Relaxed surfaces of Cs2Mg25H52 (I-42m)

Miller indices refer to the conventional cell with roughly a = 4.5 Å, c = 85.9 Å. A slab's termination, or an adsorbate's site, needn't be the most stable one. Unless it was free, the lattice is the bulk crystal's, which may come from another functional.

A (1 0 11) slab (6 Cs, 156 H and 75 Mg atoms), relaxed in r2SCAN+rVV10 with the first 86 atoms held:
237
Lattice="4.4647 0 0 -2.2324 49.7022 0 0 0 27.7812" pbc="T T F"
H 3.592 15.497 11.828
Mg 0 17.231 11.81
H 0.872 18.965 11.792
H -0.936 46.26 11.823
H 3.105 20.508 12.108
Mg 2.232 22.242 12.09
H 1.36 23.976 12.072
H 0.873 1.53 12.154
H 1.353 47.771 12.203
Mg 2.232 49.512 12.181
Mg 2.232 4.797 12.447
H 1.36 6.534 12.431
H -0.872 25.522 12.389
Mg 0 27.258 12.373
H 0.872 28.992 12.355
H 0 40.879 12.41
Mg 2.232 40.879 12.41
H 3.104 3.063 12.464
Mg 2.232 32.245 12.639
H 1.353 33.987 12.617
H 3.592 8.08 12.748
Mg 0 9.814 12.73
H 0.872 11.547 12.712
H -1.359 30.525 12.666
H 3.105 13.091 13.028
Mg 2.232 14.825 13.01
H 1.36 16.559 12.992
H -0.936 35.498 12.997
H 3.592 18.103 13.309
Mg 0 19.837 13.291
H 0.872 21.571 13.273
Mg 0 47.043 13.345
H -0.871 48.806 13.345
Cs 0 38.063 13.377
H 2.232 42.678 13.432
H 0.936 45.335 13.451
H 0.873 4.131 13.633
H 3.105 23.114 13.589
Mg 2.232 24.846 13.57
H 1.36 26.58 13.552
H 3.592 0.668 13.672
Mg 0 2.402 13.653
H 0.871 31.606 13.842
H 3.104 5.672 13.947
Mg 2.232 7.406 13.93
H 1.36 9.14 13.912
H -0.872 28.131 13.871
Mg 0 29.872 13.858
H -1.353 33.117 14.146
Mg 2.232 34.801 14.091
H 3.592 10.685 14.229
Mg 0 12.419 14.211
H 0.872 14.153 14.193
H 2.232 39.776 14.351
H 3.105 15.697 14.509
Mg 2.232 17.43 14.491
H 1.36 19.164 14.473
Mg 2.232 44.751 14.61
H -1.353 46.434 14.555
H 1.361 1.719 14.83
H -0.872 20.709 14.79
Mg 0 22.444 14.772
H 0.872 24.178 14.754
Mg 0 49.679 14.843
H 0.871 47.945 14.86
Mg 2.232 27.448 15.048
H 1.359 29.182 15.029
Mg 0 5.003 15.132
H 0.872 6.736 15.113
H 3.105 25.718 15.069
H 3.592 3.269 15.15
H 0.936 34.217 15.25
H 2.232 36.874 15.269
Cs 0 41.489 15.324
H 3.105 8.279 15.429
Mg 2.232 10.013 15.411
H 1.36 11.747 15.393
H -0.871 30.746 15.356
Mg 0 32.508 15.356
H 3.592 13.291 15.709
Mg 0 15.025 15.692
H 0.872 16.759 15.674
H -0.936 44.054 15.705
H 3.105 18.302 15.99
Mg 2.232 20.036 15.972
H 1.36 21.77 15.953
H 0.653 3.51 8.125
H 3.317 22.935 8.055
H 1.57 25.966 8.057
H 1.497 35.439 8.123
H 3.43 0.426 8.17
H -1.059 27.995 8.264
H -0.245 43.456 8.282
H 3.282 5.573 8.351
H 1.557 8.592 8.416
H 0.772 30.962 8.406
Mg 2.3 24.355 8.532
H -1.103 32.685 8.524
Mg -0.063 1.906 8.626
H 3.403 10.604 8.644
H 0.669 13.614 8.702
Mg -0.031 29.358 8.771
H 2.327 38.2 8.821
Mg 2.301 6.984 8.853
Mg 2.27 33.98 8.926
Mg 2.469 43.622 8.894
H 3.262 15.593 8.95
H 1.52 18.609 8.964
Mg -0.064 12.002 9.13
Mg 2.263 17.006 9.386
H -0.916 20.39 9.365
Cs 0.012 39.982 9.393
Mg -0.177 22.012 9.485
H 0.893 23.673 9.483
Mg 2.293 27.042 9.525
Mg 1.922 36.631 9.519
H 0.877 47.54 9.478
H 1.365 1.217 9.551
Mg -0.054 4.628 9.588
Mg 0.196 49.247 9.584
H 3.275 25.379 9.74
H 3.435 2.925 9.828
H 0.924 6.269 9.82
H 1.322 28.669 9.77
H 2.155 45.179 9.787
Mg 2.279 9.655 9.89
Mg -0.02 31.958 9.905
H -1 30.322 10.038
H 0.881 33.641 10.041
H 2.152 42.235 10.041
H 3.263 7.964 10.103
H 1.301 11.292 10.116
H -1.325 35.258 10.057
Mg -0.059 14.659 10.193
H 3.443 12.971 10.395
H 0.899 16.3 10.377
Mg 2.221 19.662 10.478
H 1.338 21.412 10.529
H -1.389 48.663 10.542
H 3.163 17.945 10.702
Mg 2.212 46.923 10.691
H 1.265 3.921 10.922
H -0.962 23.007 10.877
Mg 0.053 24.674 10.943
H 0.972 26.366 10.863
H 3.184 0.538 10.969
Mg 2.178 2.231 11.02
H 0.798 36.394 10.96
H 3.182 27.917 11.085
H 3.527 5.49 11.158
H 0.96 8.923 11.221
Mg 2.219 29.607 11.228
H 1.298 31.324 11.165
Mg 0.035 7.212 11.285
H -0.978 32.949 11.338
H 2.241 39.466 11.304
H 3.163 10.508 11.459
H 1.286 13.939 11.499
Mg -0.061 34.694 11.473
Mg 2.198 12.228 11.568
Cs -0.005 43.68 11.559
H 1.254 45.491 16.114
Mg 2.165 47.249 16.054
H -1.342 48.993 16.091
Mg -0.033 25.041 16.22
H -0.074 38.765 16.249
H 3.186 0.854 16.342
Mg 2.27 2.565 16.311
H -0.943 23.313 16.275
H 0.938 26.726 16.318
Mg 2.288 38.704 16.294
H 1.307 4.285 16.389
H -1.266 28.302 16.54
Mg 2.286 30.039 16.498
H 3.503 5.877 16.625
Mg -0.038 7.6 16.584
H 1.286 31.694 16.594
H 0.939 9.299 16.691
H -0.926 33.182 16.815
H 3.202 10.872 16.915
Mg 2.291 12.585 16.851
H 1.27 14.241 16.903
H 0.932 19.308 17.08
H -0.991 46.511 17.112
H 3.568 15.839 17.25
H 2.297 40.799 17.171
Mg -0.014 17.611 17.308
H 3.133 20.954 17.399
H 1.212 24.273 17.388
H 1.017 1.805 17.467
Mg -0.174 44.675 17.466
H 1.278 48.158 17.503
Mg 2.179 22.611 17.587
Cs -0.099 35.863 17.589
Mg 0.033 0.105 17.702
H 3.175 3.508 17.737
H -0.931 25.951 17.662
H 1.038 29.245 17.657
H 1.201 6.826 17.754
H 0.401 42.835 17.81
Mg 0.05 27.602 17.89
Mg 2.188 5.147 17.967
H 3.532 8.527 18.032
H 1.042 11.845 18.034
H -1.338 30.92 17.986
Mg 2.181 32.635 18.042
H 2.181 38.017 18.005
H -1.776 44.137 18.235
Mg 0.051 10.178 18.264
H 3.133 13.568 18.3
Mg 2.056 15.243 18.299
H 1.302 16.851 18.421
Mg 0.028 20.263 18.397
Mg 2.146 42.428 18.399
Mg -0.115 47.41 18.458
Mg 0.066 2.786 18.732
Mg 2.177 25.255 18.656
H -0.711 18.648 18.814
H 1.051 21.649 18.834
H 2.034 34.264 18.769
Mg 0.088 30.262 18.904
H -1.063 48.86 18.918
Mg 2.165 7.814 19.011
H 0.484 45.78 18.957
H 2.91 23.629 19.073
H 1.149 26.616 19.145
H 3.771 1.184 19.153
H 1.073 4.179 19.206
Mg 0.074 12.877 19.25
Cs -0.006 39.61 19.339
H 2.915 6.2 19.431
H -0.655 28.638 19.359
H 1.075 31.66 19.403
H 1.16 9.201 19.505
H 3.799 11.262 19.715
H 1.097 14.291 19.721
H 2.249 41.501 19.925

A (101) slab (6 Cs, 156 H and 75 Mg atoms), relaxed in r2SCAN+rVV10 with the first 111 atoms held:
237
Lattice="4.4647 0 0 -2.2324 43.2701 0 0 0 30.9054" pbc="T T F"
H 3.104 10.188 12.399
Mg 2.232 29.692 12.534
H 0.88 5.697 12.649
H 3.104 13.184 12.554
H 3.105 16.178 12.709
Mg 2.232 32.68 12.688
H 0.873 8.678 12.809
Mg 2.232 35.657 12.842
H 3.105 19.172 12.864
H 0.873 11.666 12.964
H 3.105 22.165 13.018
Mg 2.232 38.592 12.994
H 0.872 14.658 13.119
H 2.232 40.973 13.117
H 3.105 25.159 13.173
H 0 43.04 13.223
Mg 2.232 43.04 13.223
H 0 1.837 13.33
H 0.872 17.651 13.274
H -1.36 28.151 13.328
H 0.872 20.644 13.428
Mg 0 4.218 13.453
H -1.36 31.143 13.482
Mg 0 7.153 13.605
H 0.872 23.637 13.583
H -1.359 34.131 13.637
H 0.872 26.631 13.738
Mg 0 10.13 13.758
H -1.353 37.112 13.798
Mg 0 13.118 13.913
H 0.872 29.625 13.892
H 0.872 32.622 14.048
Mg 0 16.109 14.067
Mg 0 19.102 14.222
H 0.871 35.625 14.204
H 0.936 38.59 14.291
H 3.585 5.606 14.406
Mg 0 22.096 14.377
Mg 0 25.089 14.531
H 3.592 8.588 14.553
H 1.296 4.086 14.744
H 3.592 11.576 14.707
Mg 0 28.083 14.686
Mg 0 31.08 14.841
H 3.592 14.568 14.861
H 1.362 7.044 14.962
H -0.872 17.561 15.016
Mg 0 34.083 14.996
H 1.361 10.047 15.117
H -0.872 20.554 15.17
Mg 0 37.11 15.152
H 1.36 13.044 15.271
H -0.872 23.547 15.325
H 1.36 16.038 15.426
Cs 0 40.957 15.351
H -0.872 26.541 15.48
H 2.232 42.925 15.453
Cs 2.232 1.622 15.554
H 1.36 19.032 15.58
H -0.872 29.535 15.634
H 1.36 22.025 15.735
Mg 2.232 5.469 15.753
H -0.872 32.532 15.789
Mg 2.232 8.496 15.909
H 1.36 25.018 15.89
H -0.871 35.535 15.943
H 1.36 28.011 16.044
Mg 2.232 11.499 16.065
Mg 2.232 14.496 16.219
H 1.36 31.003 16.198
H -0.936 38.493 16.161
Mg 2.232 17.49 16.374
H 1.359 33.991 16.352
Mg 2.232 20.483 16.529
H 1.353 36.973 16.5
H 3.169 3.989 16.614
H 3.103 6.954 16.702
Mg 2.232 23.477 16.683
Mg 2.232 26.47 16.838
H 3.104 9.957 16.858
H 3.104 12.954 17.013
Mg 2.232 29.461 16.993
H 0.88 5.467 17.108
Mg 2.232 32.449 17.147
H 3.105 15.948 17.168
H 0.873 8.448 17.268
H 3.105 18.942 17.322
Mg 2.232 35.426 17.301
H 0.873 11.436 17.423
H 3.105 21.935 17.477
Mg 2.232 38.361 17.452
H 0.872 14.428 17.578
H 3.105 24.928 17.632
H 2.232 40.742 17.575
H 0.872 17.42 17.732
H 0 42.809 17.682
Mg 2.232 42.809 17.682
H 0 1.606 17.789
H -1.36 27.921 17.786
Mg 0 3.987 17.912
H 0.872 20.414 17.887
H -1.36 30.913 17.941
H 0.872 23.407 18.042
Mg 0 6.922 18.063
H -1.359 33.901 18.096
Mg 0 9.899 18.217
H 0.872 26.401 18.196
H -1.353 36.882 18.257
Mg 0 12.887 18.372
H 0.872 29.395 18.351
H 0.872 32.391 18.506
H 0.536 5.89 7.972
H 0.694 8.944 8.181
H 0.674 11.922 8.362
H 1.708 42.302 8.391
H 0.676 14.902 8.529
H 0.677 17.89 8.687
H 0.678 20.882 8.843
H 1.738 0.84 8.938
Mg 4.322 0.653 8.984
H 4.004 2.714 9.042
H 0.68 23.878 9
Mg 0.031 4.502 9.122
Mg 0.13 7.405 9.076
H 0.683 26.878 9.164
Mg 0.109 10.371 9.251
H 0.679 29.876 9.33
Mg 0.102 13.35 9.418
H 0.676 32.873 9.504
Mg 0.101 16.338 9.572
Mg 0.102 19.33 9.725
H 0.694 35.853 9.685
H 3.546 5.971 9.912
Mg 0.102 22.327 9.879
H 3.514 8.87 9.997
Mg 0.102 25.327 10.034
H 1.194 38.728 10.012
Cs -0.5 41.098 9.995
H 3.498 11.837 10.17
Mg 0.098 28.331 10.197
H 1.426 4.488 10.26
H 3.492 14.821 10.325
Mg 0.095 31.335 10.363
H 1.363 7.324 10.488
H 3.491 17.809 10.478
Mg 0.088 34.344 10.535
H -0.974 20.798 10.631
H 1.33 10.3 10.677
Mg 0.215 37.383 10.711
H 1.321 13.283 10.845
H -0.974 23.787 10.785
H -0.976 26.772 10.94
H 1.317 16.273 11.004
H -0.982 29.749 11.108
H 4.324 0.14 11.152
H 1.315 19.264 11.16
Mg 2.275 5.755 11.317
H 1.313 22.255 11.316
H -0.989 32.713 11.272
Cs 2.104 1.997 11.39
Mg 2.247 8.744 11.435
H 1.31 25.244 11.475
H -0.98 35.673 11.45
Mg 2.245 11.726 11.605
H 1.301 28.231 11.643
Mg 2.241 14.718 11.758
H 1.29 31.207 11.817
H -0.862 38.602 11.779
Mg 2.24 17.712 11.911
H 1.277 34.171 11.996
H 3.279 4.324 12.09
Mg 2.24 20.707 12.063
H 3.111 7.236 12.244
Mg 2.24 23.703 12.214
H 1.292 37.109 12.219
Mg 2.239 26.699 12.363
Mg 0.007 15.863 18.518
Mg 0.006 18.848 18.671
H 3.551 5.419 18.821
Mg 0.005 21.834 18.821
H 0.881 35.312 18.777
H 1.082 38.362 18.907
H 3.541 8.395 18.969
Mg 0.003 24.819 18.97
H 3.543 11.372 19.132
Mg 0.001 27.801 19.115
H 1.275 3.928 19.218
H 3.545 14.351 19.288
Mg -0.004 30.783 19.258
H 3.549 17.328 19.439
Mg -0.054 33.769 19.444
Mg 0.135 36.896 19.44
H 1.256 6.865 19.499
H -0.916 20.311 19.592
H 2.226 42.649 19.596
H 1.248 9.856 19.654
H -0.918 23.294 19.745
H 1.249 12.834 19.811
Cs 0.033 40.896 19.825
H -0.923 26.275 19.897
H 1.252 15.808 19.962
H -0.935 29.255 20.046
Cs 2.137 1.509 20.145
H 1.252 18.785 20.115
H -0.982 32.238 20.224
Mg 2.357 5.292 20.278
H 1.248 21.759 20.269
Mg 2.32 8.283 20.392
H 1.24 24.727 20.423
Mg 2.324 11.256 20.554
H 1.226 27.686 20.58
H -1.127 35.402 20.621
H -0.833 38.24 20.641
Mg 2.326 14.229 20.711
H 1.187 30.631 20.754
Mg 2.33 17.199 20.86
Mg 2.332 20.163 21.012
H 1.052 33.548 20.992
H 3.009 3.887 21.228
Mg 2.332 23.116 21.164
H 1.048 36.502 21.171
H 2.913 6.795 21.296
Mg 2.332 26.051 21.314
H 2.892 9.737 21.453
Mg 2.337 28.959 21.464
H 2.896 12.705 21.611
Mg 2.323 31.83 21.639
Mg -1.752 37.123 21.595
H 2.897 15.675 21.765
H 2.902 18.641 21.915
Mg 2.086 34.649 22.024
H 2.903 21.599 22.069
H 2.904 24.544 22.224
H 2.904 27.466 22.381
H -1.551 30.357 22.541
H -1.704 33.185 22.83
H -1.758 36.1 23.083

A (103) slab (6 Cs, 156 H and 75 Mg atoms), relaxed in r2SCAN+rVV10 with the first 137 atoms held:
237
Lattice="4.4647 0 0 -2.2324 43.7283 0 0 0 32.5774" pbc="T T F"
H 0.872 23.707 12.462
Mg 2.232 32.793 12.494
H 1.361 10.031 12.602
Mg 0 19.13 12.635
H -1.36 28.223 12.668
Mg 2.232 5.411 12.768
H 3.592 14.554 12.809
H 0.872 26.669 12.921
Mg 2.232 35.739 12.95
H 1.36 12.996 13.061
Mg 0 22.092 13.094
H -1.36 31.183 13.127
Mg 2.232 8.407 13.233
H -0.872 17.516 13.268
H 0.872 29.632 13.38
Mg 2.232 38.643 13.401
H 3.169 3.852 13.474
H 1.36 15.959 13.52
Mg 0 25.054 13.554
H -1.359 34.14 13.586
Mg 2.232 11.379 13.693
H -0.872 20.477 13.727
H 0.872 32.597 13.84
H 2.232 40.999 13.766
H 3.103 6.792 13.863
H 1.36 18.921 13.979
Mg 0 28.017 14.013
H -1.353 37.089 14.05
H 0.88 5.271 14.116
H 0 43.045 14.083
Mg 2.232 43.045 14.083
Mg 2.232 14.344 14.153
H -0.872 23.439 14.186
H 3.104 9.764 14.325
H 0.871 35.569 14.302
H 0 1.361 14.4
H 1.36 21.883 14.438
Mg 0 30.982 14.472
H 0.873 8.221 14.579
Mg 2.232 17.307 14.612
H -0.872 26.402 14.645
H 0.936 38.509 14.691
Mg 0 3.718 14.765
H 3.104 12.729 14.785
H 1.36 24.845 14.897
Mg 0 33.953 14.933
H 0.873 11.177 15.038
Mg 2.232 20.269 15.071
H -0.872 29.365 15.104
Mg 0 6.622 15.215
H 3.105 15.692 15.244
H 1.36 27.807 15.356
Mg 0 36.949 15.397
H 0.872 14.137 15.497
Mg 2.232 23.231 15.53
H -0.872 32.33 15.563
Mg 0 9.568 15.671
H 3.105 18.654 15.703
H 1.36 30.767 15.815
H 3.585 5.002 15.854
H 1.296 3.455 16.036
H 0.872 17.099 15.956
Mg 2.232 26.192 15.989
H -0.871 35.302 16.023
Cs 0 40.755 15.987
Mg 0 12.524 16.13
H 3.105 21.616 16.162
H 3.592 7.953 16.305
H 1.359 33.724 16.273
H 2.232 42.703 16.289
H 0.872 20.061 16.415
Mg 2.232 29.153 16.448
H -0.936 38.222 16.542
Cs 2.232 0.922 16.59
H 1.362 6.375 16.554
Mg 0 15.485 16.588
H 3.105 24.578 16.621
H 1.353 36.675 16.723
H 3.592 10.91 16.762
H 0.872 23.023 16.874
Mg 2.232 32.109 16.906
H 1.361 9.347 17.014
Mg 0 18.446 17.047
H -1.36 27.539 17.08
Mg 2.232 4.728 17.18
H 3.592 13.87 17.221
H 0.872 25.985 17.333
Mg 2.232 35.055 17.362
H 1.36 12.312 17.473
Mg 0 21.408 17.507
H -1.36 30.5 17.539
Mg 2.232 7.724 17.645
H 3.592 16.832 17.68
H 0.872 28.948 17.793
Mg 2.232 37.959 17.813
H 3.169 3.168 17.886
H 1.36 15.275 17.932
Mg 0 24.37 17.966
H -1.359 33.456 17.998
Mg 2.232 10.695 18.105
H -0.872 19.794 18.139
H 2.232 40.315 18.178
H 3.103 6.108 18.276
H 0.872 31.913 18.252
H 1.36 18.238 18.391
Mg 0 27.333 18.425
H 0.88 4.588 18.528
H -1.353 36.406 18.462
H 0 42.361 18.495
Mg 2.232 42.361 18.495
Mg 2.232 13.66 18.565
H -0.872 22.756 18.598
H 3.104 9.08 18.737
H 0.871 34.885 18.714
H 0 0.678 18.812
H 1.36 21.2 18.851
Mg 0 30.298 18.884
H 0.873 7.537 18.991
Mg 2.232 16.623 19.024
H -0.872 25.718 19.057
H 0.936 37.825 19.103
Mg 0 3.034 19.177
H 3.104 12.045 19.197
H 1.36 24.161 19.31
Mg 0 33.27 19.345
H 0.873 10.493 19.45
Mg 2.232 19.585 19.483
H -0.872 28.681 19.516
Mg 0 5.938 19.627
H 3.105 15.008 19.656
H 1.36 27.123 19.768
Mg 0 36.266 19.809
H 0.872 13.454 19.909
Mg 2.232 22.547 19.942
H -0.872 31.646 19.975
Mg 0 8.884 20.083
H 3.105 17.97 20.115
H 1.497 11.158 7.947
H 1.547 13.997 8.503
H 2.971 8.211 8.625
Mg 1.988 9.678 8.828
H 1.572 16.858 8.974
H 0.638 6.542 9.194
Mg 2.103 12.438 9.271
H 1.563 19.753 9.438
Mg 2.134 15.278 9.735
H 3.107 10.781 9.87
H 1.56 22.671 9.894
H 0.506 38.798 9.932
H 0.709 9.16 10.031
Mg 3.893 7.706 10.119
Mg 2.136 18.161 10.182
H 3.21 13.591 10.303
H 1.56 25.603 10.347
Mg 0.634 5.427 10.578
H 0.865 11.958 10.611
Mg 2.132 21.071 10.638
H 3.225 16.47 10.766
H 1.567 28.535 10.795
H 3.327 5.919 10.963
H 0.919 14.879 11.113
Mg 2.126 24 11.092
H 3.223 19.381 11.211
H 1.649 31.481 11.231
Mg -0.102 37.647 11.17
Mg -0.05 10.39 11.308
Cs 0.054 41.348 11.409
H 1.398 4.142 11.466
H -1.073 36.183 11.463
H 3.385 8.715 11.639
H 0.926 17.792 11.573
Mg 2.121 26.937 11.551
Mg -0.002 13.303 11.738
H 3.205 22.32 11.676
H 1.471 34.352 11.841
H 1.22 6.86 11.86
H 0.917 20.733 12.028
Mg 2.116 29.879 12.001
H -1.278 25.27 12.144
Cs 2.288 1.458 12.177
Mg -0.006 16.215 12.204
H -0.963 39.015 12.194
H -2.2 43.381 12.172
H 3.562 11.67 12.336
H 1.303 37.403 12.362
H 3.526 4.335 20.135
Cs -0.081 40.039 20.138
H 1.373 30.058 20.21
H 1.325 2.699 20.368
H 0.943 16.402 20.412
Mg 2.224 25.512 20.399
H 3.152 20.928 20.53
H -0.918 34.589 20.505
Mg -0.119 11.827 20.599
H 2.139 41.85 20.598
H 3.661 7.352 20.676
H 1.294 33.043 20.814
H -0.903 37.492 20.839
H 0.962 19.355 20.885
Mg 2.227 28.468 20.858
H 1.22 5.579 21.016
Mg -0.108 14.796 21.043
H 3.151 23.887 20.991
H 1.254 36.008 21.245
H 3.862 10.214 21.318
Mg 2.245 31.44 21.252
Mg 2.139 4.08 21.393
H 0.978 22.304 21.357
Mg -0.099 17.758 21.498
H -1.316 26.839 21.456
H 3.789 13.182 21.772
H 0.977 25.252 21.819
H -1.305 29.789 21.909
Mg -0.097 20.714 21.951
Mg 2.206 34.462 21.986
Cs 1.967 0.331 22.139
Mg 2.322 37.355 22.114
H -0.665 16.133 22.225
H 0.982 28.176 22.286
Mg -0.098 23.665 22.407
H -1.313 32.714 22.377
H 1.869 39.128 22.414
H 1.024 30.99 22.621
Mg 2.196 41.154 22.647
H 2.888 3.196 22.72
H -0.668 19.088 22.679
H -0.363 40.988 22.697
Mg -0.101 26.603 22.867
H -0.679 22.037 23.129
H -1.535 35.884 23.066
Mg -0.098 29.521 23.314
Mg 0.101 32.393 23.484
H 1.107 33.854 23.484
H 1.896 42.695 23.473
H -0.676 24.98 23.597
H -0.686 27.922 24.067
H -0.537 30.958 24.491
